Relaxed structures from a DFT study of NO on Se's site in free-standing monolayer 2H-WSe2

They can include metastable forms and reference structures, such as a clean host or a free molecule. Learned potentials proposed many of the starting structures, and made any amorphous part.

A slab (NOSe71W36, charge +2, net moment 1 μB), relaxed in r2SCAN+rVV10:
109
Lattice="19.7951 0 0 -9.8975 17.143 0 0 0 19" pbc="T T F"
Se 0.044 1.933 7.692
Se 16.442 1.941 7.807
Se -1.638 4.84 7.753
Se 1.696 4.792 7.809
Se 0.012 7.67 7.845
Se 4.892 16.138 7.814
Se 3.325 1.908 7.872
Se 6.609 1.909 7.922
Se 9.909 1.915 7.934
Se 13.205 1.911 7.925
Se 4.988 4.767 7.888
Se 8.278 4.757 7.93
Se 14.846 4.757 7.913
Se -3.315 7.638 7.895
Se 3.324 7.631 7.867
Se 6.625 7.614 7.908
Se 9.922 7.61 7.938
Se 13.201 7.609 7.936
Se -4.967 10.494 7.934
Se -1.67 10.5 7.894
Se 1.639 10.494 7.875
Se 4.958 10.469 7.887
Se 8.269 10.462 7.924
Se 11.555 10.468 7.944
Se -0.024 13.348 7.9
Se 3.281 13.316 7.893
Se 6.596 13.31 7.892
Se 9.917 13.324 7.937
Se -3.331 13.353 7.931
Se -4.976 16.207 7.936
Se -1.668 16.2 7.925
Se 1.624 16.198 7.912
Se 11.566 4.755 7.95
Se -6.627 13.357 7.956
Se -8.32 16.224 7.957
Se 8.285 16.151 7.969
W -1.533 2.998 9.422
W 1.63 2.883 9.453
W -3.246 5.7 9.532
W 0.022 5.734 9.476
W 3.309 5.718 9.526
W -1.642 8.579 9.541
W 1.665 8.582 9.528
W 6.437 17.043 9.536
W 3.249 0.025 9.586
W 6.586 0.014 9.595
W 9.883 0.009 9.591
W 0.021 0.171 9.648
W 11.568 2.845 9.609
W 14.894 2.843 9.555
W 4.944 2.875 9.564
W 8.254 2.857 9.6
W 6.616 5.714 9.578
W 9.913 5.712 9.611
W 13.226 5.706 9.608
W -4.948 8.576 9.59
W 4.956 8.569 9.556
W 8.259 8.559 9.592
W 11.565 8.561 9.612
W -3.304 11.439 9.587
W -0.009 11.437 9.557
W 3.294 11.408 9.551
W 6.594 11.414 9.569
W 9.905 11.423 9.603
W 13.185 11.439 9.614
W 8.234 14.202 9.591
W -8.271 14.323 9.625
W -4.972 14.311 9.61
W -1.664 14.292 9.586
W 1.637 14.279 9.564
W 4.935 14.28 9.554
W 3.318 17.116 9.562
N 17.93 1.083 9.789
O 0.128 2.085 10.521
Se 13.255 1.876 11.242
Se 16.675 1.873 11.21
Se 3.222 1.961 11.205
Se 1.636 4.747 11.16
Se 14.93 4.742 11.234
Se -1.559 4.774 11.186
Se 4.938 4.776 11.225
Se -3.267 7.604 11.216
Se 0.022 7.615 11.181
Se 3.295 7.611 11.205
Se 6.591 7.617 11.244
Se -1.642 10.468 11.229
Se 1.643 10.467 11.215
Se 4.939 10.462 11.229
Se -0.005 13.331 11.238
Se 3.286 13.307 11.217
Se 6.564 13.3 11.245
Se 1.645 16.184 11.233
Se 6.574 1.922 11.256
Se 9.904 1.9 11.27
Se 8.25 4.761 11.266
Se 11.572 4.752 11.276
Se 9.905 7.616 11.274
Se 13.225 7.61 11.275
Se -4.941 10.481 11.263
Se 8.239 10.466 11.253
Se 11.548 10.469 11.279
Se -3.31 13.343 11.26
Se 9.895 13.32 11.279
Se -6.614 13.358 11.283
Se 4.895 16.134 11.273
Se 8.223 16.076 11.265
Se -4.982 16.23 11.261
Se -1.662 16.193 11.258
Se -8.3 16.282 11.308

A slab (NOSe71W36, charge +2, net moment 1 μB), relaxed in r2SCAN+rVV10:
109
Lattice="19.7951 0 0 -9.8975 17.143 0 0 0 19" pbc="T T F"
Se 0.054 1.935 7.688
Se 4.883 16.153 7.846
Se 3.333 1.914 7.874
Se 6.611 1.913 7.931
Se 9.896 1.916 7.95
Se 13.179 1.91 7.936
Se 16.43 1.975 7.901
Se -1.655 4.794 7.86
Se 1.676 4.784 7.872
Se 4.975 4.776 7.928
Se 14.84 4.789 7.95
Se 0.007 7.636 7.924
Se 3.313 7.625 7.93
Se -1.655 10.475 7.948
Se 1.645 10.478 7.938
Se 4.958 10.469 7.948
Se -3.303 13.329 7.949
Se -0.007 13.33 7.941
Se 3.289 13.313 7.941
Se 6.594 13.316 7.935
Se 9.919 13.314 7.95
Se 8.277 16.1 7.903
Se -8.224 16.17 7.863
Se -4.931 16.188 7.926
Se -1.65 16.186 7.94
Se 1.627 16.192 7.941
Se 8.261 4.768 7.958
Se 11.547 4.774 7.971
Se -3.307 7.623 7.958
Se 6.611 7.626 7.957
Se 9.908 7.624 7.975
Se 13.194 7.624 7.973
Se -4.95 10.476 7.968
Se 8.259 10.47 7.97
Se 11.551 10.471 7.973
Se -6.598 13.325 7.96
W 0.123 0.072 9.526
N 18.099 0.925 9.531
W 1.629 2.845 9.479
W -1.526 2.927 9.522
W 6.464 17.065 9.544
W 3.282 0.007 9.559
W 6.602 0.012 9.6
W 9.882 0.008 9.611
W 4.944 2.863 9.582
W 8.244 2.858 9.618
W 11.547 2.856 9.623
W 14.805 2.888 9.602
W -3.26 5.695 9.606
W -0.001 5.695 9.556
W 3.302 5.706 9.58
W 6.607 5.719 9.618
W 9.897 5.719 9.638
W 13.205 5.72 9.636
W -4.95 8.571 9.636
W -1.642 8.565 9.61
W 1.662 8.569 9.598
W 4.948 8.567 9.616
W 8.252 8.568 9.638
W 11.554 8.575 9.646
W -6.599 11.427 9.637
W -3.294 11.431 9.625
W -0.004 11.427 9.611
W 3.299 11.411 9.609
W 6.597 11.429 9.621
W 9.907 11.432 9.635
W 8.255 14.233 9.602
W -8.245 14.329 9.608
W -4.95 14.295 9.611
W -1.653 14.283 9.612
W 1.643 14.282 9.604
W 4.939 14.303 9.591
W 3.309 17.126 9.591
O 0.129 1.979 10.517
Se 3.231 1.923 11.211
Se 16.507 1.93 11.218
Se 1.631 4.694 11.21
Se 8.275 16.185 11.219
Se 6.573 1.911 11.271
Se 9.892 1.904 11.287
Se 13.201 1.888 11.277
Se -1.584 4.724 11.275
Se 4.937 4.756 11.261
Se 8.241 4.756 11.295
Se 11.551 4.757 11.298
Se 14.877 4.763 11.288
Se -3.279 7.601 11.281
Se 0.018 7.59 11.25
Se 3.292 7.594 11.269
Se 6.59 7.616 11.294
Se 9.9 7.62 11.311
Se 13.206 7.617 11.312
Se -4.939 10.482 11.3
Se -1.642 10.466 11.284
Se 1.646 10.466 11.275
Se 4.946 10.471 11.285
Se 8.246 10.482 11.297
Se 11.55 10.485 11.312
Se -3.304 13.344 11.285
Se 0.001 13.333 11.278
Se 3.298 13.326 11.262
Se 6.586 13.344 11.276
Se -6.603 13.359 11.282
Se 9.914 13.358 11.289
Se -4.965 16.22 11.253
Se -1.66 16.192 11.277
Se 1.643 16.192 11.263
Se 4.919 16.173 11.297
Se -8.248 16.266 11.279

A slab (NOSe71W36, charge +2, net moment 1 μB), relaxed in r2SCAN+rVV10:
109
Lattice="19.7951 0 0 -9.8975 17.143 0 0 0 19" pbc="T T F"
Se 0.006 1.904 7.61
Se 16.471 1.907 7.712
Se 4.931 16.176 7.748
Se 8.232 16.165 7.711
Se 6.614 1.895 7.799
Se 9.899 1.903 7.792
Se 13.186 1.909 7.768
Se -1.644 4.78 7.755
Se 4.937 4.751 7.81
Se 8.244 4.764 7.798
Se 11.549 4.767 7.789
Se 14.848 4.769 7.778
Se -3.297 7.618 7.799
Se -0.001 7.624 7.792
Se 3.295 7.637 7.796
Se 6.602 7.615 7.801
Se 9.901 7.616 7.797
Se 13.196 7.622 7.797
Se -4.95 10.471 7.802
Se -1.658 10.475 7.799
Se 1.647 10.478 7.797
Se 4.951 10.473 7.788
Se 8.25 10.472 7.787
Se 11.554 10.476 7.796
Se -6.601 13.333 7.798
Se -3.3 13.329 7.799
Se -0.006 13.327 7.792
Se 3.29 13.327 7.779
Se 6.598 13.322 7.766
Se 9.909 13.324 7.779
Se -8.224 16.187 7.75
Se -4.941 16.182 7.798
Se -1.652 16.185 7.795
Se 1.643 16.188 7.779
Se 3.271 1.922 7.873
Se 1.654 4.731 7.871
W 19.77 0.018 9.345
W 18.16 2.818 9.348
W 13.203 0.001 9.432
W 16.496 0.004 9.387
W 14.855 2.849 9.423
W -3.287 5.694 9.45
W -8.259 14.313 9.449
W 4.952 14.282 9.432
W 8.249 14.291 9.421
W 1.501 2.775 9.548
W 4.988 2.842 9.48
W 8.258 2.86 9.465
W 11.553 2.86 9.452
W -0.018 5.724 9.465
W 6.592 5.708 9.47
W 9.899 5.71 9.463
W 13.204 5.712 9.456
W 3.316 5.757 9.479
W -1.646 8.568 9.466
W 1.642 8.575 9.468
W 4.951 8.575 9.463
W 8.254 8.575 9.463
W 11.547 8.573 9.465
W 14.847 8.562 9.468
W -6.598 11.432 9.468
W -3.305 11.428 9.469
W -0.005 11.426 9.463
W 3.305 11.431 9.455
W 6.601 11.434 9.45
W 9.897 11.426 9.455
W -4.952 14.278 9.466
W -1.647 14.283 9.464
W 1.648 14.287 9.451
W -6.599 17.122 9.466
W -3.295 17.138 9.469
W 0.003 17.137 9.456
N -0.154 1.804 10.36
Se 3.337 1.883 11.106
Se 6.634 1.891 11.144
Se 9.914 1.9 11.124
Se 13.216 1.901 11.104
Se 16.543 1.893 11.06
Se -1.63 4.675 11.098
Se 14.858 4.739 11.11
Se 1.656 4.809 11.103
Se 4.947 4.757 11.146
Se 8.252 4.763 11.134
Se 11.558 4.758 11.125
Se -3.292 7.595 11.127
Se -0.009 7.622 11.14
Se 6.604 7.623 11.13
Se 9.9 7.616 11.131
Se 13.197 7.612 11.132
Se 3.301 7.655 11.144
Se -4.952 10.47 11.136
Se -1.654 10.475 11.133
Se 1.653 10.487 11.128
Se 4.957 10.487 11.125
Se 8.246 10.485 11.125
Se 11.544 10.482 11.131
Se -6.619 13.349 11.127
Se -3.298 13.332 11.135
Se 0.006 13.333 11.127
Se 3.307 13.343 11.113
Se 9.886 13.348 11.107
Se 6.607 13.352 11.104
Se -4.948 16.176 11.137
Se -1.641 16.185 11.132
Se 1.666 16.194 11.114
Se 4.97 16.198 11.084
Se 8.258 16.232 11.056
Se -8.312 16.253 11.1
O 0.573 2.233 11.39

A slab (NOSe71W36, charge +1), relaxed in r2SCAN+rVV10:
109
Lattice="19.7951 0 0 -9.8975 17.143 0 0 0 19" pbc="T T F"
Se 0.004 1.906 7.611
Se 16.468 1.905 7.713
Se 4.93 16.179 7.746
Se 8.235 16.164 7.712
Se 6.613 1.892 7.796
Se 9.898 1.905 7.788
Se 13.187 1.907 7.766
Se -1.643 4.78 7.753
Se 4.936 4.753 7.81
Se 8.246 4.763 7.797
Se 11.546 4.766 7.787
Se 14.846 4.772 7.777
Se -3.3 7.617 7.798
Se -0.003 7.627 7.795
Se 3.296 7.637 7.795
Se 6.6 7.614 7.797
Se 9.9 7.619 7.795
Se 13.198 7.622 7.795
Se -4.952 10.473 7.801
Se -1.656 10.474 7.797
Se 1.644 10.477 7.794
Se 4.95 10.475 7.788
Se 8.252 10.472 7.786
Se 11.552 10.474 7.794
Se -6.599 13.332 7.798
Se -3.303 13.327 7.797
Se -0.007 13.329 7.79
Se 3.292 13.326 7.777
Se 6.596 13.322 7.766
Se 9.907 13.326 7.776
Se -8.228 16.185 7.752
Se -4.942 16.183 7.795
Se -1.651 16.184 7.795
Se 1.64 16.187 7.777
Se 3.273 1.921 7.873
Se 1.652 4.73 7.872
W 19.77 0.025 9.346
W 18.156 2.82 9.346
W 13.199 0 9.429
W 16.497 -0.001 9.385
W 11.554 2.858 9.448
W 14.852 2.853 9.42
W -3.285 5.692 9.447
W 6.603 11.432 9.447
W -8.259 14.307 9.447
W 1.65 14.285 9.447
W 4.951 14.286 9.429
W 8.248 14.291 9.42
W 1.501 2.771 9.547
W 4.992 2.845 9.477
W 8.255 2.857 9.461
W -0.02 5.723 9.463
W 6.593 5.71 9.467
W 9.9 5.713 9.459
W 13.2 5.712 9.453
W 3.311 5.756 9.477
W -1.652 8.57 9.463
W 1.646 8.576 9.465
W 4.953 8.576 9.461
W 8.249 8.573 9.459
W 11.549 8.571 9.462
W 14.847 8.565 9.465
W -3.303 11.425 9.465
W -0.005 11.428 9.46
W 3.3 11.43 9.452
W 9.898 11.43 9.452
W 13.193 11.431 9.465
W -4.951 14.283 9.463
W -1.652 14.281 9.46
W -6.6 17.119 9.463
W -3.296 17.136 9.466
W 0.003 17.141 9.453
N -0.158 1.811 10.359
Se 3.341 1.882 11.1
Se 6.633 1.889 11.14
Se 9.913 1.903 11.119
Se 13.216 1.9 11.1
Se 16.538 1.892 11.055
Se -1.63 4.675 11.096
Se 14.855 4.742 11.105
Se 1.652 4.808 11.1
Se 4.947 4.76 11.142
Se 8.254 4.762 11.128
Se 11.555 4.757 11.12
Se -3.296 7.594 11.123
Se -0.011 7.625 11.134
Se 6.602 7.623 11.127
Se 9.899 7.619 11.126
Se 13.198 7.611 11.127
Se 3.304 7.656 11.14
Se -4.953 10.473 11.131
Se -1.653 10.475 11.13
Se 1.65 10.487 11.125
Se 4.956 10.489 11.119
Se 8.248 10.484 11.12
Se 11.542 10.479 11.127
Se -6.617 13.347 11.122
Se -3.301 13.33 11.13
Se 0.005 13.335 11.122
Se 3.308 13.342 11.108
Se 9.885 13.349 11.105
Se 6.605 13.351 11.099
Se -8.313 16.249 11.096
Se -4.948 16.177 11.134
Se -1.64 16.184 11.125
Se 1.663 16.192 11.109
Se 4.967 16.2 11.08
Se 8.259 16.231 11.054
O 0.573 2.235 11.389

A slab (NOSe71W36, charge +1), relaxed in r2SCAN+rVV10:
109
Lattice="19.7951 0 0 -9.8975 17.143 0 0 0 19" pbc="T T F"
Se 0.053 1.935 7.695
Se 3.331 1.916 7.878
Se 6.611 1.911 7.931
Se 9.894 1.913 7.948
Se 13.18 1.91 7.938
Se 16.435 1.974 7.908
Se -1.655 4.792 7.871
Se 1.675 4.781 7.879
Se 4.971 4.773 7.929
Se 0.005 7.632 7.925
Se 3.312 7.624 7.932
Se -1.655 10.475 7.948
Se 1.648 10.474 7.938
Se 4.955 10.467 7.948
Se -3.302 13.327 7.948
Se -0.008 13.327 7.94
Se 3.289 13.315 7.94
Se 6.596 13.314 7.938
Se 8.278 16.1 7.906
Se -8.222 16.168 7.869
Se -4.933 16.186 7.925
Se -1.651 16.188 7.938
Se 1.63 16.189 7.94
Se 4.884 16.152 7.852
Se 8.259 4.77 7.955
Se 11.549 4.771 7.966
Se 14.838 4.786 7.952
Se -3.303 7.62 7.958
Se 6.612 7.623 7.955
Se 9.904 7.622 7.971
Se 13.195 7.625 7.969
Se -4.952 10.473 7.965
Se 8.258 10.472 7.967
Se 11.552 10.47 7.97
Se -6.598 13.327 7.957
Se 9.916 13.312 7.951
W 0.123 0.07 9.529
N 18.1 0.924 9.539
W 1.626 2.842 9.486
W -1.526 2.925 9.532
W 6.466 17.065 9.549
W 3.286 0.009 9.56
W 6.599 0.008 9.597
W 9.886 0.004 9.607
W 4.945 2.861 9.582
W 8.244 2.861 9.614
W 11.544 2.854 9.619
W 14.807 2.886 9.604
W -3.266 5.696 9.609
W 0.002 5.695 9.561
W 3.302 5.707 9.582
W 6.604 5.716 9.615
W 9.899 5.716 9.633
W 13.202 5.722 9.632
W -4.947 8.568 9.632
W -1.642 8.566 9.609
W 1.658 8.565 9.598
W 4.951 8.563 9.614
W 8.251 8.57 9.633
W 11.551 8.572 9.641
W -6.599 11.43 9.632
W -3.298 11.428 9.621
W 0 11.423 9.609
W 3.299 11.414 9.608
W 6.596 11.425 9.619
W 9.908 11.428 9.632
W 8.255 14.236 9.604
W -8.246 14.322 9.608
W -4.949 14.293 9.608
W -1.653 14.286 9.609
W 1.642 14.28 9.602
W 4.94 14.297 9.592
W 3.306 17.128 9.592
O 0.126 1.974 10.526
Se 3.234 1.923 11.213
Se 16.504 1.93 11.224
Se 1.634 4.693 11.213
Se 8.276 16.184 11.222
Se 6.577 1.909 11.266
Se 9.889 1.902 11.281
Se 13.197 1.89 11.275
Se -1.587 4.729 11.278
Se 4.937 4.754 11.259
Se 8.242 4.758 11.289
Se 11.551 4.756 11.293
Se 14.87 4.764 11.287
Se -3.279 7.603 11.279
Se 0.015 7.591 11.252
Se 3.293 7.596 11.267
Se 6.594 7.613 11.289
Se 9.897 7.618 11.303
Se 13.204 7.619 11.305
Se -4.941 10.479 11.294
Se -1.643 10.468 11.279
Se 1.648 10.464 11.272
Se 4.944 10.468 11.281
Se 8.246 10.481 11.293
Se 11.552 10.481 11.305
Se -3.302 13.341 11.279
Se -0.002 13.331 11.273
Se 3.296 13.326 11.261
Se 6.587 13.339 11.275
Se -6.601 13.357 11.279
Se 9.913 13.352 11.287
Se -4.964 16.216 11.251
Se -1.659 16.193 11.272
Se 1.643 16.189 11.261
Se 4.915 16.17 11.295
Se -8.243 16.26 11.276

A slab (NOSe71W36, charge +1, net moment 2 μB), relaxed in r2SCAN+rVV10:
109
Lattice="19.7951 0 0 -9.8975 17.143 0 0 0 19" pbc="T T F"
Se 0.08 1.95 7.685
Se 3.335 1.914 7.89
Se 6.609 1.909 7.948
Se 16.411 1.977 7.902
Se -1.656 4.788 7.872
Se 1.676 4.787 7.89
Se 4.971 4.774 7.942
Se 0.006 7.635 7.937
Se 3.309 7.625 7.948
Se 8.269 16.08 7.902
Se -8.227 16.171 7.872
Se -4.931 16.187 7.937
Se 4.899 16.161 7.882
Se 9.895 1.91 7.964
Se 13.175 1.906 7.956
Se 8.257 4.765 7.971
Se 11.544 4.77 7.978
Se 14.836 4.79 7.959
Se -3.305 7.623 7.965
Se 6.606 7.624 7.971
Se 9.904 7.622 7.981
Se 13.195 7.626 7.977
Se -4.947 10.477 7.973
Se -1.653 10.475 7.962
Se 1.646 10.479 7.956
Se 4.953 10.47 7.964
Se 8.254 10.469 7.978
Se 11.553 10.47 7.977
Se -6.597 13.326 7.965
Se -3.301 13.33 7.962
Se -0.004 13.33 7.958
Se 3.291 13.318 7.961
Se 6.589 13.313 7.956
Se 9.918 13.31 7.958
Se -1.649 16.185 7.956
Se 1.633 16.19 7.961
W 0.102 0.067 9.53
N 18.12 0.937 9.543
W 1.626 2.843 9.49
W -1.54 2.911 9.531
W 3.284 0.002 9.57
W 6.6 0.006 9.615
W 9.884 0.005 9.627
W 4.944 2.863 9.598
W 8.244 2.855 9.631
W 11.542 2.856 9.635
W 14.807 2.889 9.613
W -3.264 5.699 9.613
W -0.005 5.699 9.569
W 3.303 5.706 9.597
W 6.603 5.716 9.63
W 9.896 5.718 9.645
W 13.2 5.724 9.641
W -4.948 8.573 9.641
W -1.643 8.563 9.62
W 1.657 8.569 9.614
W 4.946 8.568 9.631
W 8.251 8.567 9.645
W 11.553 8.574 9.65
W -6.596 11.427 9.641
W -3.295 11.43 9.634
W -0.004 11.427 9.627
W 3.297 11.413 9.627
W 6.595 11.423 9.634
W 9.908 11.426 9.641
W 8.257 14.235 9.613
W -8.243 14.323 9.613
W -4.952 14.294 9.62
W -1.652 14.282 9.627
W 1.644 14.282 9.624
W 4.939 14.301 9.613
W 3.308 17.126 9.613
W 6.493 17.082 9.574
O 0.149 1.991 10.538
Se 3.231 1.918 11.221
Se 1.627 4.696 11.221
Se 6.573 1.908 11.283
Se 9.891 1.903 11.3
Se 13.199 1.895 11.287
Se 16.483 1.951 11.263
Se -1.593 4.715 11.278
Se 4.937 4.754 11.277
Se 8.242 4.757 11.303
Se 11.55 4.76 11.306
Se 14.868 4.771 11.289
Se -3.282 7.601 11.288
Se 0.012 7.589 11.265
Se 3.29 7.595 11.283
Se 6.591 7.615 11.303
Se 9.9 7.62 11.315
Se 13.205 7.62 11.314
Se -4.94 10.48 11.306
Se -1.645 10.464 11.294
Se 1.644 10.466 11.29
Se 4.945 10.47 11.3
Se 8.248 10.479 11.306
Se 11.553 10.482 11.314
Se -3.306 13.342 11.294
Se -0.001 13.332 11.294
Se 3.299 13.327 11.283
Se 6.592 13.34 11.287
Se 9.917 13.346 11.289
Se -6.605 13.356 11.288
Se -4.968 16.215 11.265
Se -1.661 16.19 11.291
Se 1.645 16.192 11.283
Se 4.932 16.18 11.313
Se 8.282 16.155 11.263
Se -8.259 16.262 11.278

A slab (NOSe71W36, net moment 1 μB), relaxed in r2SCAN+rVV10:
109
Lattice="19.7951 0 0 -9.8975 17.143 0 0 0 19" pbc="T T F"
Se 0.078 1.948 7.685
Se 3.333 1.916 7.893
Se 16.413 1.979 7.902
Se -1.657 4.791 7.875
Se 1.677 4.784 7.892
Se 4.969 4.772 7.947
Se 0.005 7.634 7.938
Se 8.272 16.08 7.903
Se -8.225 16.168 7.875
Se -4.932 16.185 7.939
Se 4.9 16.161 7.887
Se 6.611 1.908 7.951
Se 9.893 1.909 7.968
Se 13.176 1.909 7.959
Se 8.257 4.767 7.974
Se 11.546 4.769 7.981
Se 14.833 4.79 7.961
Se -3.302 7.623 7.967
Se 3.31 7.626 7.95
Se 6.608 7.622 7.974
Se 9.902 7.62 7.985
Se 13.195 7.628 7.98
Se -4.948 10.475 7.977
Se -1.652 10.478 7.964
Se 1.649 10.477 7.959
Se 4.951 10.468 7.968
Se 8.254 10.47 7.981
Se 11.555 10.469 7.98
Se -6.596 13.327 7.967
Se -3.298 13.329 7.964
Se -0.004 13.33 7.962
Se 3.292 13.32 7.963
Se 6.592 13.311 7.96
Se 9.916 13.306 7.962
Se -1.648 16.188 7.959
Se 1.636 16.189 7.963
W 0.102 0.064 9.531
N 18.123 0.939 9.54
W 1.622 2.84 9.493
W -1.542 2.912 9.531
W 3.286 0.005 9.57
W 6.598 0.005 9.615
W 9.889 0.002 9.629
W 4.946 2.86 9.599
W 8.243 2.858 9.633
W 11.54 2.855 9.637
W 14.812 2.889 9.615
W -3.269 5.699 9.614
W -0.001 5.698 9.569
W 3.301 5.708 9.599
W 6.601 5.714 9.632
W 9.898 5.715 9.647
W 13.198 5.727 9.642
W -4.945 8.571 9.642
W -1.642 8.567 9.621
W 1.655 8.566 9.615
W 4.948 8.564 9.633
W 8.25 8.57 9.647
W -6.596 11.43 9.642
W -3.296 11.429 9.635
W 0 11.425 9.628
W 3.298 11.418 9.629
W 6.594 11.422 9.637
W 9.91 11.421 9.643
W 8.26 14.238 9.615
W -8.245 14.317 9.614
W -4.948 14.292 9.621
W -1.651 14.285 9.628
W 1.644 14.281 9.625
W 4.942 14.298 9.615
W 3.307 17.129 9.615
W 6.497 17.084 9.574
W 11.551 8.573 9.652
O 0.142 1.985 10.538
Se 3.23 1.918 11.222
Se 1.627 4.693 11.222
Se 6.575 1.906 11.284
Se 9.889 1.902 11.3
Se 13.2 1.897 11.287
Se 16.487 1.952 11.265
Se -1.594 4.72 11.276
Se 4.934 4.752 11.276
Se 8.242 4.758 11.304
Se 11.552 4.759 11.307
Se 14.864 4.772 11.29
Se -3.279 7.601 11.288
Se 0.01 7.587 11.265
Se 3.29 7.596 11.284
Se 6.593 7.613 11.304
Se 9.898 7.618 11.315
Se 13.206 7.623 11.315
Se -4.941 10.48 11.306
Se -1.644 10.467 11.294
Se 1.647 10.464 11.29
Se 4.943 10.468 11.3
Se 8.249 10.48 11.307
Se 11.556 10.48 11.315
Se -3.303 13.341 11.294
Se -0.002 13.331 11.293
Se 3.299 13.33 11.284
Se 6.595 13.338 11.287
Se 9.916 13.342 11.29
Se -6.603 13.358 11.289
Se -4.97 16.213 11.265
Se -1.66 16.193 11.29
Se 1.648 16.191 11.284
Se 4.933 16.18 11.311
Se 8.285 16.157 11.265
Se -8.256 16.258 11.276

A slab (NOSe71W36, net moment 1 μB), relaxed in r2SCAN+rVV10:
109
Lattice="19.7951 0 0 -9.8975 17.143 0 0 0 19" pbc="T T F"
Se -0.004 1.907 7.433
Se 3.309 1.905 7.566
Se 6.6 1.906 7.62
Se 9.898 1.906 7.634
Se 13.196 1.907 7.623
Se 16.494 1.913 7.576
Se -1.658 4.758 7.578
Se 1.655 4.775 7.556
Se 4.954 4.764 7.61
Se 8.251 4.762 7.634
Se 11.548 4.762 7.637
Se 14.846 4.762 7.62
Se -3.301 7.618 7.623
Se -0.002 7.627 7.605
Se 3.303 7.62 7.618
Se 6.602 7.619 7.632
Se 9.9 7.618 7.639
Se 13.197 7.618 7.637
Se -4.95 10.474 7.635
Se -1.652 10.478 7.628
Se 1.65 10.478 7.625
Se 4.951 10.475 7.63
Se 8.249 10.473 7.632
Se 11.549 10.473 7.635
Se -6.599 13.331 7.621
Se -3.299 13.331 7.629
Se -0.001 13.333 7.63
Se 3.298 13.331 7.625
Se 6.6 13.33 7.618
Se 9.898 13.328 7.611
Se -8.247 16.183 7.569
Se -4.941 16.186 7.604
Se -1.648 16.191 7.628
Se 1.647 16.191 7.628
Se 4.941 16.188 7.604
Se 8.24 16.179 7.557
W 3.287 0.007 9.243
W 16.517 0.004 9.24
W -0.017 0.067 9.175
W -1.584 2.815 9.195
W 1.587 2.836 9.173
W 0.007 5.695 9.241
W 6.589 0.001 9.283
W 9.897 0.001 9.296
W 13.204 0.002 9.284
W 4.927 2.856 9.265
W 8.242 2.855 9.296
W 11.553 2.855 9.298
W 14.867 2.851 9.274
W -3.283 5.699 9.274
W 3.285 5.694 9.264
W 6.593 5.711 9.291
W 9.899 5.713 9.303
W 13.205 5.709 9.298
W -4.944 8.566 9.298
W -1.648 8.563 9.284
W 1.647 8.564 9.28
W 4.946 8.567 9.292
W 8.248 8.571 9.301
W 11.549 8.571 9.303
W -6.6 11.434 9.296
W -3.3 11.428 9.296
W 0.001 11.426 9.293
W 3.3 11.428 9.292
W 6.601 11.433 9.293
W 9.898 11.435 9.292
W -8.258 14.305 9.266
W -4.955 14.293 9.284
W -1.652 14.287 9.294
W 1.652 14.286 9.292
W 4.954 14.291 9.28
W 8.258 14.308 9.265
N 0.07 1.872 10.291
Se 3.213 1.914 10.894
Se 6.569 1.907 10.946
Se 16.574 1.901 10.901
Se -1.608 4.694 10.9
Se 1.615 4.686 10.9
Se 4.926 4.749 10.94
Se 14.872 4.747 10.947
Se 0.003 7.585 10.932
Se 3.287 7.593 10.942
Se -6.615 13.358 10.947
Se 6.614 13.357 10.943
Se 9.897 13.36 10.941
Se -4.978 16.208 10.936
Se 4.98 16.205 10.931
Se -8.299 16.262 10.894
Se 8.295 16.259 10.901
Se 9.897 1.904 10.961
Se 13.222 1.903 10.95
Se 8.24 4.758 10.962
Se 11.555 4.758 10.965
Se -3.285 7.597 10.951
Se 6.592 7.614 10.96
Se 9.897 7.619 10.968
Se 13.204 7.614 10.965
Se -4.949 10.477 10.961
Se -1.647 10.467 10.955
Se 1.65 10.465 10.953
Se 4.95 10.475 10.957
Se 8.249 10.484 10.96
Se 11.546 10.485 10.962
Se -3.308 13.34 10.956
Se 0.001 13.333 10.958
Se 3.308 13.338 10.953
Se -1.66 16.195 10.955
Se 1.658 16.193 10.955
O -0.045 1.934 11.567
